Relaxed structures from a DFT study of an adatom of Bi on free-standing monolayer 2H-WSe2

They can include metastable forms and reference structures, such as a clean host or a free molecule. Learned potentials proposed many of the starting structures, and made any amorphous part.

A slab (BiSe72W36, net moment 1 μB), relaxed in HSE06:
109
Lattice="19.7233 0 0 -9.8616 17.0809 0 0 0 19" pbc="T T F"
Se 0 1.901 6.547
Se 3.288 1.904 6.543
Se 6.575 1.9 6.544
Se 9.862 1.899 6.546
Se 13.149 1.9 6.545
Se 16.435 1.904 6.544
Se 8.217 4.745 6.547
Se 11.506 4.745 6.547
Se 6.571 7.589 6.547
Se 9.861 7.592 6.547
Se 13.153 7.589 6.547
Se 8.213 10.433 6.535
Se 11.51 10.432 6.536
Se -6.563 13.281 6.524
Se -3.282 13.283 6.544
Se 0 13.282 6.549
Se 3.283 13.283 6.544
Se 6.564 13.281 6.524
Se -8.214 16.142 6.526
Se -4.929 16.133 6.54
Se -1.642 16.132 6.543
Se 1.642 16.132 6.544
Se 4.93 16.132 6.541
Se 8.214 16.142 6.527
Se -1.643 4.748 6.553
Se 1.643 4.748 6.553
Se 4.929 4.747 6.551
Se 14.795 4.747 6.551
Se -3.285 7.592 6.555
Se 0 7.592 6.559
Se 3.285 7.592 6.555
Se -4.93 10.437 6.551
Se -1.642 10.436 6.553
Se 1.643 10.436 6.553
Se 4.931 10.437 6.552
Se 9.861 13.282 6.557
W 3.285 0.003 8.199
W 6.576 0.001 8.203
W 9.862 0 8.206
W 13.148 0.001 8.204
W 16.438 0.003 8.2
W -1.645 2.847 8.209
W 1.645 2.848 8.209
W 4.932 2.847 8.208
W 8.218 2.847 8.208
W 11.506 2.847 8.208
W 14.792 2.847 8.209
W -3.286 5.694 8.216
W 0 5.693 8.218
W 3.287 5.694 8.216
W 6.575 5.694 8.21
W 9.862 5.693 8.208
W 13.148 5.694 8.211
W -4.932 8.539 8.213
W -1.644 8.541 8.219
W 1.644 8.541 8.219
W 4.932 8.539 8.213
W 8.212 8.542 8.205
W 11.511 8.542 8.205
W -6.581 11.395 8.203
W -3.286 11.389 8.211
W 0 11.387 8.215
W 3.286 11.389 8.211
W 6.581 11.395 8.204
W 9.861 11.356 8.2
W -8.184 14.248 8.184
W -4.933 14.23 8.199
W -1.644 14.235 8.207
W 1.644 14.235 8.207
W 4.933 14.229 8.199
W 8.183 14.247 8.185
W 9.862 17.072 8.197
Se 9.861 13.291 9.812
Se 0 1.889 9.864
Se 3.288 1.895 9.867
Se 6.575 1.896 9.868
Se 9.862 1.897 9.868
Se 13.149 1.896 9.868
Se 16.435 1.895 9.868
Se -1.644 4.741 9.877
Se 1.644 4.741 9.877
Se 4.933 4.743 9.873
Se 8.219 4.744 9.87
Se 11.504 4.744 9.87
Se 14.791 4.743 9.873
Se -3.29 7.593 9.879
Se 0 7.592 9.88
Se 3.29 7.592 9.878
Se 6.576 7.591 9.873
Se 9.862 7.593 9.865
Se 13.148 7.591 9.873
Se -4.936 10.444 9.868
Se -1.645 10.442 9.877
Se 1.646 10.442 9.877
Se 4.936 10.444 9.868
Se 8.216 10.436 9.872
Se 11.508 10.435 9.87
Se -6.578 13.291 9.868
Se -3.29 13.289 9.867
Se 0 13.288 9.871
Se 3.29 13.289 9.868
Se 6.578 13.291 9.869
Se -8.214 16.129 9.862
Se -4.933 16.131 9.86
Se -1.645 16.133 9.867
Se 1.645 16.133 9.867
Se 4.932 16.13 9.86
Se 8.214 16.13 9.862
Bi 9.855 13.23 12.476

A slab (BiSe72W36, net moment 3 μB), relaxed in HSE06:
109
Lattice="19.7233 0 0 -9.8616 17.0809 0 0 0 19" pbc="T T F"
Se 0 1.896 6.089
Se 3.287 1.898 6.086
Se 6.574 1.898 6.085
Se 9.862 1.898 6.085
Se 13.149 1.898 6.085
Se 16.436 1.898 6.086
Se -1.643 4.744 6.087
Se 1.643 4.744 6.087
Se 4.93 4.745 6.086
Se 8.218 4.745 6.085
Se 11.505 4.745 6.085
Se 14.793 4.745 6.086
Se -3.287 7.592 6.086
Se 0 7.591 6.086
Se 3.287 7.592 6.086
Se 6.574 7.592 6.086
Se 9.862 7.592 6.085
Se 13.149 7.592 6.085
Se -4.931 10.439 6.087
Se -1.644 10.438 6.086
Se 1.644 10.438 6.086
Se 4.931 10.439 6.087
Se 8.218 10.438 6.086
Se 11.506 10.438 6.086
Se -6.576 13.286 6.088
Se -3.288 13.285 6.087
Se 0 13.285 6.086
Se 3.288 13.285 6.087
Se 6.576 13.286 6.088
Se 9.862 13.286 6.089
Se -8.219 16.131 6.089
Se -4.931 16.132 6.086
Se -1.644 16.132 6.086
Se 1.644 16.132 6.086
Se 4.931 16.132 6.086
Se 8.219 16.131 6.089
W 3.288 0.001 7.747
W 6.575 0 7.747
W 9.862 0 7.747
W 13.148 0 7.747
W 16.435 0.001 7.747
W -1.644 2.847 7.749
W 1.644 2.847 7.749
W 4.931 2.847 7.747
W 8.218 2.847 7.746
W 11.505 2.847 7.746
W 14.792 2.847 7.747
W -3.287 5.694 7.748
W 0 5.693 7.748
W 3.287 5.694 7.748
W 6.574 5.694 7.747
W 9.862 5.693 7.746
W 13.149 5.694 7.747
W -4.931 8.54 7.748
W -1.644 8.54 7.748
W 1.644 8.541 7.748
W 4.931 8.54 7.748
W 8.218 8.54 7.747
W 11.505 8.54 7.747
W -6.575 11.387 7.749
W -3.287 11.387 7.748
W 0 11.387 7.748
W 3.287 11.387 7.748
W 6.575 11.387 7.749
W 9.862 11.386 7.747
W -4.931 14.234 7.749
W -1.644 14.234 7.748
W 1.644 14.234 7.748
W 4.931 14.234 7.749
W 0 -0.001 7.752
W -8.218 14.234 7.752
W 8.218 14.235 7.752
Se 0 1.899 9.411
Se 3.288 1.898 9.409
Se 6.575 1.898 9.408
Se 9.862 1.898 9.408
Se 13.148 1.898 9.408
Se 16.435 1.898 9.409
Se -1.644 4.745 9.41
Se 1.644 4.745 9.41
Se 4.931 4.745 9.409
Se 8.218 4.745 9.408
Se 11.505 4.745 9.408
Se 14.792 4.745 9.409
Se -3.287 7.591 9.409
Se 0 7.592 9.409
Se 3.287 7.591 9.409
Se 6.575 7.591 9.409
Se 9.862 7.591 9.408
Se 13.149 7.591 9.409
Se -4.931 10.438 9.409
Se -1.644 10.438 9.409
Se 1.644 10.438 9.409
Se 4.931 10.438 9.409
Se 8.218 10.437 9.409
Se 11.505 10.437 9.409
Se -6.573 13.284 9.412
Se -3.287 13.285 9.41
Se 0 13.285 9.409
Se 3.287 13.285 9.41
Se 6.573 13.285 9.412
Se 9.862 13.283 9.412
Se -8.216 16.133 9.412
Se -4.93 16.133 9.409
Se -1.643 16.132 9.409
Se 1.643 16.132 9.409
Se 4.93 16.133 9.409
Se 8.216 16.133 9.412
Bi 9.855 15.183 12.915

A slab (BiSe72W36, charge -1, net moment 4 μB), relaxed in HSE06:
109
Lattice="19.7233 0 0 -9.8616 17.0809 0 0 0 19" pbc="T T F"
Se 0 1.896 6.108
Se 3.288 1.898 6.106
Se 6.575 1.899 6.105
Se 9.862 1.898 6.104
Se 13.15 1.897 6.105
Se 16.437 1.898 6.106
Se -1.643 4.744 6.106
Se 1.643 4.745 6.106
Se 4.93 4.745 6.105
Se 8.218 4.744 6.104
Se 11.506 4.745 6.104
Se 14.792 4.745 6.105
Se -3.287 7.592 6.105
Se -0.001 7.592 6.105
Se 3.287 7.591 6.105
Se 6.574 7.592 6.105
Se 9.861 7.591 6.105
Se 13.149 7.592 6.105
Se -4.933 10.44 6.106
Se -1.644 10.439 6.105
Se 1.644 10.439 6.105
Se 4.93 10.439 6.106
Se 8.218 10.437 6.106
Se 11.505 10.439 6.106
Se -6.576 13.286 6.108
Se -3.288 13.287 6.106
Se 0 13.285 6.105
Se 3.288 13.285 6.106
Se 6.576 13.286 6.108
Se 9.861 13.285 6.109
Se -8.218 16.132 6.109
Se -4.932 16.133 6.106
Se -1.643 16.132 6.105
Se 1.644 16.132 6.105
Se 4.931 16.132 6.106
Se 8.219 16.131 6.109
W 0 0 7.768
W 3.289 0.002 7.765
W 6.575 0.001 7.763
W 9.862 0 7.763
W 13.149 0 7.763
W 16.436 0.001 7.765
W -1.643 2.847 7.765
W 1.644 2.847 7.765
W 4.932 2.848 7.763
W 8.219 2.847 7.763
W 11.506 2.847 7.763
W 14.793 2.848 7.763
W -3.287 5.694 7.764
W 0 5.694 7.764
W 3.287 5.694 7.764
W 6.574 5.693 7.763
W 9.862 5.693 7.763
W 13.149 5.694 7.763
W -4.931 8.541 7.764
W -1.644 8.541 7.764
W 1.643 8.541 7.764
W 4.93 8.54 7.764
W 8.217 8.539 7.763
W 11.505 8.54 7.763
W -6.576 11.388 7.765
W -3.288 11.388 7.764
W 0 11.388 7.764
W 3.287 11.387 7.764
W 6.575 11.387 7.765
W 9.861 11.385 7.765
W -8.218 14.234 7.768
W -4.932 14.235 7.765
W -1.643 14.234 7.764
W 1.644 14.235 7.764
W 4.932 14.234 7.765
W 8.218 14.234 7.768
Se 0 1.899 9.425
Se 3.289 1.899 9.423
Se 6.576 1.899 9.422
Se 9.862 1.898 9.421
Se 13.149 1.898 9.422
Se 16.436 1.9 9.423
Se -1.644 4.745 9.423
Se 1.644 4.746 9.423
Se 4.93 4.746 9.422
Se 8.218 4.744 9.421
Se 11.506 4.745 9.421
Se 14.792 4.746 9.422
Se -3.287 7.592 9.422
Se -0.001 7.592 9.422
Se 3.287 7.591 9.422
Se 6.574 7.591 9.422
Se 9.861 7.59 9.422
Se 13.149 7.591 9.421
Se -4.932 10.439 9.422
Se -1.644 10.438 9.422
Se 1.643 10.439 9.422
Se 4.929 10.438 9.422
Se 8.217 10.435 9.423
Se 11.505 10.437 9.423
Se -6.573 13.284 9.425
Se -3.287 13.286 9.422
Se 0 13.286 9.422
Se 3.287 13.285 9.422
Se 6.574 13.284 9.425
Se 9.861 13.282 9.425
Se -8.216 16.134 9.425
Se -4.93 16.133 9.423
Se -1.643 16.132 9.422
Se 1.644 16.133 9.422
Se 4.929 16.133 9.423
Se 8.217 16.132 9.425
Bi 9.868 15.161 12.896

A slab (BiSe72W36, charge +1, net moment 2 μB), relaxed in rev-vdW-DF2:
109
Lattice="19.8263 0 0 -9.9132 17.1701 0 0 0 19" pbc="T T F"
Se 0 1.906 6.519
Se 3.308 1.911 6.512
Se 6.611 1.908 6.51
Se 9.913 1.908 6.509
Se 13.216 1.909 6.509
Se 16.519 1.911 6.512
Se -1.653 4.769 6.513
Se 1.652 4.769 6.512
Se 4.957 4.769 6.511
Se 8.261 4.768 6.509
Se 11.565 4.768 6.509
Se 14.869 4.769 6.511
Se -3.305 7.631 6.513
Se 0 7.631 6.513
Se 3.305 7.631 6.512
Se 6.608 7.627 6.512
Se 9.913 7.628 6.514
Se 13.218 7.627 6.512
Se -4.958 10.494 6.519
Se -1.653 10.493 6.512
Se 1.652 10.493 6.512
Se 4.958 10.494 6.518
Se 8.255 10.482 6.507
Se 11.571 10.483 6.508
Se -6.597 13.355 6.507
Se -3.301 13.356 6.512
Se 0 13.355 6.511
Se 3.301 13.356 6.512
Se 6.597 13.355 6.507
Se 9.913 13.355 6.55
Se -8.255 16.227 6.507
Se -4.953 16.218 6.514
Se -1.651 16.217 6.509
Se 1.651 16.218 6.509
Se 4.954 16.218 6.514
Se 8.255 16.226 6.507
W 3.308 0.006 8.197
W 6.613 0.003 8.194
W 9.913 0.001 8.192
W 13.213 0.002 8.193
W 16.519 0.006 8.197
W 1.656 2.862 8.196
W 4.96 2.862 8.194
W 8.262 2.861 8.192
W 11.564 2.861 8.192
W 14.866 2.862 8.194
W 18.171 2.862 8.196
W -3.305 5.723 8.194
W 0 5.722 8.194
W 3.305 5.723 8.194
W 6.61 5.72 8.194
W 9.913 5.718 8.194
W 13.216 5.72 8.194
W -1.653 8.586 8.194
W 1.653 8.586 8.194
W 4.958 8.582 8.196
W 8.258 8.579 8.197
W 11.569 8.579 8.197
W 14.868 8.582 8.196
W -3.302 11.45 8.196
W 0 11.448 8.194
W 3.302 11.45 8.195
W 9.913 11.395 8.193
W 6.616 11.451 8.199
W 13.211 11.451 8.2
W -8.216 14.335 8.193
W -4.95 14.308 8.197
W -1.65 14.311 8.194
W 1.65 14.311 8.193
W 4.95 14.308 8.196
W 8.216 14.334 8.193
W 9.913 17.162 8.2
Se 9.913 13.355 9.779
Se 0 1.91 9.876
Se 3.31 1.914 9.878
Se 6.612 1.909 9.876
Se 9.913 1.908 9.874
Se 13.214 1.909 9.876
Se 16.516 1.914 9.878
Se -1.653 4.771 9.877
Se 1.653 4.771 9.877
Se 4.957 4.769 9.876
Se 8.261 4.766 9.876
Se 11.565 4.766 9.876
Se 14.869 4.769 9.876
Se -3.303 7.63 9.877
Se 0 7.631 9.875
Se 3.303 7.63 9.877
Se 6.606 7.623 9.878
Se 9.913 7.622 9.876
Se 13.22 7.623 9.878
Se -4.955 10.492 9.876
Se -1.651 10.493 9.877
Se 1.651 10.493 9.876
Se 4.954 10.492 9.875
Se 8.253 10.477 9.885
Se 11.573 10.478 9.885
Se -6.592 13.356 9.885
Se -3.296 13.356 9.878
Se 0 13.356 9.875
Se 3.296 13.356 9.878
Se 6.591 13.355 9.884
Se -8.251 16.231 9.885
Se -4.948 16.221 9.876
Se -1.649 16.218 9.876
Se 1.649 16.218 9.876
Se 4.948 16.221 9.876
Se 8.251 16.23 9.885
Bi 9.915 13.355 12.493

A slab (BiSe162W81, charge +1, net moment 2 μB), relaxed in r2SCAN+rVV10:
244
Lattice="29.6926 0 0 -14.8463 25.7145 0 0 0 19" pbc="T T F"
Se 3.305 1.911 6.549
Se 26.387 1.911 6.549
Se 11.545 16.182 6.549
Se 18.148 16.182 6.549
Se 13.189 19.034 6.54
Se 16.503 19.034 6.54
Se -11.532 21.905 6.539
Se -8.239 21.907 6.549
Se 8.239 21.907 6.549
Se 11.532 21.905 6.54
Se -13.189 24.775 6.539
Se 13.189 24.775 6.539
Se 0 1.907 6.552
Se 6.604 1.909 6.55
Se 9.902 1.907 6.554
Se 13.198 1.906 6.556
Se 16.494 1.906 6.556
Se 19.791 1.907 6.554
Se 23.088 1.908 6.55
Se -1.651 4.765 6.55
Se 1.651 4.765 6.55
Se 4.952 4.766 6.552
Se 8.251 4.764 6.554
Se 11.549 4.763 6.556
Se 14.846 4.762 6.557
Se 18.143 4.763 6.556
Se 21.441 4.764 6.553
Se 24.74 4.766 6.552
Se -3.3 7.621 6.553
Se 0 7.621 6.553
Se 3.3 7.621 6.554
Se 6.6 7.62 6.554
Se 9.899 7.618 6.555
Se 13.197 7.617 6.556
Se 16.495 7.617 6.556
Se 19.794 7.618 6.555
Se 23.093 7.62 6.554
Se -4.949 10.476 6.555
Se -1.65 10.477 6.555
Se 1.65 10.477 6.555
Se 4.949 10.476 6.555
Se 8.248 10.474 6.554
Se 11.547 10.472 6.554
Se 14.846 10.471 6.554
Se 18.145 10.472 6.554
Se 21.445 10.474 6.554
Se -6.598 13.332 6.554
Se -3.299 13.333 6.555
Se 0 13.334 6.556
Se 3.299 13.333 6.556
Se 6.598 13.332 6.554
Se 9.896 13.329 6.552
Se 13.196 13.326 6.551
Se 16.496 13.326 6.551
Se 19.797 13.329 6.552
Se -8.246 16.188 6.551
Se -4.947 16.19 6.554
Se -1.649 16.19 6.556
Se 1.649 16.19 6.556
Se 4.947 16.19 6.554
Se 8.246 16.188 6.551
Se 14.846 16.183 6.551
Se -9.896 19.047 6.552
Se -6.595 19.047 6.551
Se -3.297 19.048 6.554
Se 0 19.048 6.555
Se 3.297 19.048 6.554
Se 6.596 19.047 6.551
Se 9.896 19.047 6.553
Se -4.944 21.906 6.552
Se -1.648 21.906 6.554
Se 1.648 21.906 6.554
Se 4.944 21.906 6.552
Se 14.846 21.905 6.579
Se -9.891 24.766 6.551
Se -6.592 24.765 6.55
Se -3.296 24.764 6.554
Se 0 24.764 6.555
Se 3.296 24.764 6.554
Se 6.592 24.765 6.551
Se 9.89 24.766 6.551
W 3.303 0.007 8.214
W 6.605 0.004 8.215
W 9.901 0.002 8.218
W 13.198 0.001 8.221
W 16.495 0.002 8.221
W 19.792 0.002 8.218
W 23.088 0.004 8.216
W 26.39 0.007 8.214
W -1.653 2.859 8.214
W 1.653 2.859 8.214
W 4.954 2.86 8.215
W 8.251 2.859 8.218
W 11.549 2.858 8.221
W 14.846 2.858 8.222
W 18.143 2.858 8.221
W 21.441 2.859 8.218
W 24.739 2.86 8.215
W -3.301 5.715 8.217
W 0 5.714 8.216
W 3.301 5.715 8.217
W 6.601 5.715 8.219
W 9.899 5.714 8.221
W 13.197 5.714 8.222
W 16.495 5.714 8.222
W 19.793 5.714 8.221
W 23.092 5.715 8.218
W -4.95 8.571 8.219
W -1.65 8.571 8.219
W 1.65 8.571 8.219
W 4.95 8.571 8.22
W 8.249 8.571 8.22
W 11.548 8.57 8.221
W 14.846 8.569 8.221
W 18.145 8.57 8.221
W 21.443 8.571 8.22
W -6.599 11.428 8.22
W -3.3 11.428 8.22
W 0 11.428 8.221
W 3.3 11.428 8.221
W 6.599 11.428 8.22
W 9.898 11.426 8.219
W 13.197 11.425 8.219
W 16.496 11.425 8.218
W 19.795 11.426 8.219
W -8.248 14.285 8.217
W -4.949 14.286 8.219
W -1.65 14.286 8.221
W 1.65 14.286 8.221
W 4.949 14.286 8.22
W 8.248 14.285 8.218
W 11.547 14.28 8.216
W 14.846 14.279 8.216
W 18.145 14.28 8.216
W -9.898 17.139 8.215
W -6.599 17.143 8.217
W -3.299 17.144 8.22
W 0 17.144 8.221
W 3.299 17.144 8.22
W 6.599 17.143 8.217
W 9.898 17.139 8.215
W 13.192 17.136 8.215
W 16.5 17.136 8.215
W 14.846 19.947 8.206
W -8.245 20.003 8.215
W -4.948 20.001 8.217
W -1.649 20.001 8.22
W 1.649 20.001 8.22
W 4.948 20.001 8.218
W 8.245 20.003 8.215
W 11.552 20.003 8.214
W 18.141 20.003 8.213
W -13.151 22.884 8.205
W -9.889 22.857 8.214
W -6.594 22.86 8.216
W -3.297 22.859 8.219
W 0 22.859 8.22
W 3.297 22.859 8.219
W 6.594 22.86 8.216
W 9.889 22.857 8.215
W 13.151 22.884 8.205
W -14.846 25.709 8.213
Se 14.846 21.905 9.769
Se 0 1.907 9.876
Se 3.305 1.912 9.88
Se 6.602 1.907 9.882
Se 9.899 1.906 9.885
Se 13.197 1.905 9.887
Se 16.495 1.905 9.887
Se 19.793 1.906 9.885
Se 23.09 1.908 9.882
Se 26.388 1.912 9.88
Se -1.65 4.763 9.881
Se 1.65 4.763 9.881
Se 4.951 4.764 9.882
Se 8.25 4.763 9.885
Se 11.548 4.762 9.887
Se 14.846 4.762 9.888
Se 18.145 4.762 9.887
Se 21.443 4.763 9.885
Se 24.742 4.764 9.882
Se -3.3 7.619 9.884
Se 0 7.618 9.883
Se 3.3 7.618 9.884
Se 6.599 7.619 9.885
Se 9.898 7.619 9.886
Se 13.197 7.618 9.887
Se 16.496 7.618 9.887
Se 19.794 7.619 9.886
Se 23.093 7.619 9.885
Se -4.95 10.476 9.885
Se -1.65 10.475 9.885
Se 1.65 10.475 9.886
Se 4.95 10.476 9.885
Se 8.248 10.475 9.885
Se 11.547 10.474 9.885
Se 14.846 10.474 9.885
Se 18.145 10.474 9.885
Se 21.444 10.475 9.885
Se -6.599 13.333 9.884
Se -3.3 13.333 9.886
Se 0 13.333 9.886
Se 3.3 13.333 9.886
Se 6.599 13.333 9.884
Se 9.897 13.33 9.883
Se 13.196 13.329 9.883
Se 16.496 13.329 9.882
Se 19.796 13.33 9.882
Se -8.248 16.19 9.881
Se -4.95 16.191 9.883
Se -1.65 16.191 9.886
Se 1.65 16.191 9.886
Se 4.95 16.191 9.884
Se 8.248 16.19 9.882
Se 11.544 16.182 9.881
Se 14.846 16.182 9.878
Se 18.149 16.182 9.88
Se -9.896 19.047 9.876
Se -6.597 19.048 9.881
Se -3.299 19.049 9.884
Se 0 19.049 9.885
Se 3.299 19.049 9.884
Se 6.597 19.048 9.882
Se 9.896 19.047 9.877
Se 13.189 19.033 9.882
Se 16.504 19.033 9.882
Se -11.53 21.905 9.882
Se -8.239 21.906 9.88
Se -4.946 21.906 9.882
Se -1.649 21.906 9.885
Se 1.649 21.906 9.885
Se 4.946 21.906 9.883
Se 8.239 21.906 9.881
Se 11.531 21.905 9.882
Se -13.188 24.777 9.881
Se -9.89 24.767 9.878
Se -6.594 24.764 9.882
Se -3.298 24.763 9.885
Se 0 24.763 9.886
Se 3.298 24.763 9.885
Se 6.594 24.764 9.882
Se 9.89 24.767 9.878
Se 13.188 24.777 9.882
Bi 14.85 21.913 12.461

A slab (BiSe72W36, net moment 3 μB), relaxed in r2SCAN+rVV10:
109
Lattice="19.7951 0 0 -9.8975 17.143 0 0 0 19" pbc="T T F"
Se 0 1.903 6.258
Se 3.299 1.906 6.254
Se 6.598 1.905 6.254
Se 9.898 1.905 6.254
Se 13.197 1.905 6.254
Se 16.496 1.906 6.254
Se -1.649 4.761 6.257
Se 1.649 4.761 6.257
Se 4.948 4.763 6.255
Se 8.248 4.762 6.254
Se 11.547 4.762 6.254
Se 14.847 4.763 6.255
Se -3.299 7.619 6.256
Se 0 7.619 6.257
Se 3.299 7.619 6.256
Se 6.597 7.619 6.255
Se 9.898 7.619 6.254
Se 13.198 7.619 6.255
Se -4.949 10.477 6.257
Se -1.65 10.476 6.257
Se 1.65 10.476 6.257
Se 4.949 10.477 6.257
Se 8.246 10.476 6.254
Se 11.549 10.476 6.254
Se -6.6 13.335 6.258
Se -3.3 13.333 6.257
Se 0 13.333 6.256
Se 3.3 13.333 6.257
Se 6.6 13.335 6.258
Se 9.898 13.335 6.257
Se -8.249 16.19 6.257
Se -4.948 16.19 6.254
Se -1.649 16.19 6.255
Se 1.649 16.19 6.255
Se 4.948 16.19 6.254
Se 8.249 16.19 6.257
W 0 -0.001 7.924
W 3.302 0.002 7.917
W 6.599 0 7.919
W 9.898 0 7.92
W 13.196 0 7.919
W 16.493 0.002 7.916
W -1.65 2.856 7.922
W 1.65 2.856 7.922
W 4.949 2.858 7.919
W 8.248 2.857 7.919
W 11.547 2.857 7.919
W 14.846 2.858 7.919
W -3.299 5.714 7.921
W 0 5.714 7.922
W 3.299 5.714 7.921
W 6.598 5.714 7.919
W 9.898 5.714 7.919
W 13.197 5.714 7.919
W -4.949 8.572 7.921
W -1.65 8.572 7.922
W 1.65 8.572 7.922
W 4.949 8.572 7.921
W 8.248 8.571 7.919
W 11.547 8.571 7.919
W -6.599 11.429 7.922
W -3.299 11.429 7.922
W 0 11.429 7.922
W 3.299 11.429 7.922
W 6.599 11.429 7.922
W 9.898 11.425 7.916
W -8.249 14.286 7.924
W -4.949 14.287 7.922
W -1.65 14.286 7.921
W 1.65 14.286 7.921
W 4.949 14.287 7.922
W 8.249 14.286 7.924
Se 0 1.905 9.589
Se 3.301 1.905 9.585
Se 6.599 1.905 9.584
Se 9.898 1.905 9.584
Se 13.196 1.905 9.584
Se 16.494 1.905 9.585
Se -1.65 4.762 9.586
Se 1.65 4.762 9.586
Se 4.95 4.762 9.585
Se 8.248 4.762 9.584
Se 11.547 4.762 9.584
Se 14.846 4.762 9.585
Se -3.3 7.619 9.586
Se 0 7.619 9.587
Se 3.3 7.619 9.586
Se 6.599 7.619 9.585
Se 9.898 7.618 9.584
Se 13.196 7.619 9.585
Se -4.949 10.476 9.586
Se -1.65 10.476 9.587
Se 1.65 10.476 9.587
Se 4.949 10.476 9.586
Se 8.249 10.475 9.585
Se 11.546 10.475 9.585
Se -6.599 13.334 9.589
Se -3.299 13.334 9.586
Se 0 13.334 9.586
Se 3.299 13.334 9.586
Se 6.598 13.333 9.589
Se 9.897 13.329 9.586
Se -8.244 16.193 9.586
Se -4.948 16.192 9.585
Se -1.649 16.191 9.585
Se 1.649 16.191 9.585
Se 4.948 16.192 9.585
Se 8.244 16.193 9.586
Bi 9.891 15.229 12.746

A slab (BiSe72W36, net moment 3 μB), relaxed in rev-vdW-DF2:
109
Lattice="19.8263 0 0 -9.9132 17.1701 0 0 0 19" pbc="T T F"
Se 0 1.905 6.317
Se 3.303 1.909 6.311
Se 6.608 1.907 6.31
Se 9.913 1.907 6.309
Se 13.218 1.907 6.31
Se 16.522 1.909 6.312
Se -1.652 4.768 6.314
Se 1.652 4.768 6.314
Se 4.956 4.77 6.311
Se 8.26 4.77 6.309
Se 11.565 4.77 6.309
Se 14.87 4.77 6.31
Se -3.304 7.631 6.312
Se 0 7.631 6.313
Se 3.304 7.631 6.312
Se 6.608 7.632 6.311
Se 9.913 7.632 6.311
Se 13.218 7.631 6.311
Se -4.957 10.494 6.314
Se -1.653 10.493 6.313
Se 1.653 10.493 6.313
Se 4.958 10.494 6.314
Se 8.26 10.493 6.312
Se 11.567 10.493 6.312
Se -6.611 13.356 6.317
Se -3.306 13.354 6.314
Se 0 13.354 6.312
Se 3.306 13.354 6.314
Se 6.611 13.356 6.318
Se 9.913 13.356 6.318
Se -8.263 16.215 6.317
Se -4.956 16.215 6.311
Se -1.652 16.215 6.31
Se 1.652 16.215 6.311
Se 4.956 16.214 6.312
Se 8.263 16.215 6.317
W 0 -0.001 8.002
W 3.308 0.002 7.99
W 6.609 0 7.992
W 9.913 0 7.991
W 13.216 0 7.992
W 16.518 0.002 7.991
W -1.653 2.861 7.996
W 1.653 2.861 7.996
W 4.957 2.863 7.992
W 8.261 2.862 7.99
W 11.565 2.862 7.99
W 14.869 2.863 7.992
W -3.305 5.723 7.993
W 0 5.723 7.994
W 3.305 5.723 7.993
W 6.609 5.723 7.992
W 9.913 5.723 7.991
W 13.217 5.723 7.991
W -4.957 8.585 7.994
W -1.652 8.585 7.994
W 1.652 8.585 7.994
W 4.957 8.585 7.994
W 8.26 8.584 7.993
W 11.566 8.584 7.993
W -6.61 11.446 7.997
W -3.304 11.447 7.995
W 0 11.447 7.994
W 3.305 11.447 7.995
W 6.61 11.446 7.997
W 9.913 11.442 7.992
W -8.262 14.309 8.002
W -4.957 14.309 7.996
W -1.652 14.309 7.993
W 1.652 14.309 7.993
W 4.957 14.309 7.997
W 8.262 14.309 8.002
Se 0 1.909 9.681
Se 3.307 1.908 9.675
Se 6.61 1.908 9.672
Se 9.913 1.908 9.672
Se 13.216 1.908 9.672
Se 16.519 1.909 9.675
Se -1.653 4.77 9.675
Se 1.653 4.77 9.676
Se 4.958 4.769 9.674
Se 8.261 4.769 9.672
Se 11.565 4.769 9.672
Se 14.868 4.769 9.674
Se -3.305 7.631 9.675
Se 0 7.631 9.675
Se 3.305 7.631 9.675
Se 6.609 7.63 9.674
Se 9.913 7.629 9.673
Se 13.217 7.629 9.674
Se -4.956 10.492 9.676
Se -1.652 10.493 9.675
Se 1.652 10.492 9.676
Se 4.956 10.492 9.676
Se 8.262 10.49 9.676
Se 11.565 10.49 9.676
Se 9.913 13.35 9.68
Se -6.608 13.354 9.681
Se -3.303 13.355 9.676
Se 0 13.355 9.675
Se 3.303 13.355 9.676
Se 6.608 13.354 9.682
Se -8.257 16.219 9.679
Se -4.954 16.218 9.675
Se -1.651 16.217 9.673
Se 1.651 16.217 9.673
Se 4.954 16.218 9.676
Se 8.257 16.219 9.679
Bi 9.912 15.26 12.691
